Relaxed crystal structures

Sr9Sb2Se6 (P-31m), relaxed in r2SCAN+rVV10:
{"group": "P-31m", "cell": {"a": 7.766, "c": 11.267}, "sites": [["Sr", "6k", 0.3566, 0, 0.1839], ["Sr", "1b", 0, 0, 0.5], ["Sr", "2d", "1/3", "2/3", 0.5], ["Sb", "2c", "1/3", "2/3", 0], ["Se", "6k", 0.6742, 0, 0.3418]]}

Ac3SbSe3 (Cc), relaxed in r2SCAN+rVV10:
{"group": "Cc", "cell": {"a": 9.55, "b": 13.588, "c": 8.231, "beta": 125.52}, "sites": [["Ac", "4a", 0.9375, 0.1864, 0.375], ["Ac", "4a", 0.3158, 0.0627, 0.1206], ["Ac", "4a", 0.7548, 0.8768, 0.2482], ["Sb", "4a", 0.8306, 0.6718, 0.4978], ["Se", "4a", -0.002, 0.9989, 0.1433], ["Se", "4a", 0.6063, 0.2525, 0.3484], ["Se", "4a", 0.5802, 0.0747, 0.0058]]}

Ac3SbSe3 (Pnma), relaxed in r2SCAN+rVV10:
{"group": "Pnma", "cell": {"a": 13.402, "b": 4.544, "c": 15.906}, "sites": [["Ac", "4c", 0.7536, 0.25, 0.6484], ["Ac", "4c", 0.43, 0.25, 0.1059], ["Ac", "4c", 0.414, 0.25, 0.6093], ["Sb", "4c", 0.2208, 0.25, 0.202], ["Se", "4c", 0.1475, 0.25, 0.4785], ["Se", "4c", 0.4899, 0.25, 0.7929], ["Se", "4c", 0.4167, 0.25, 0.411]]}
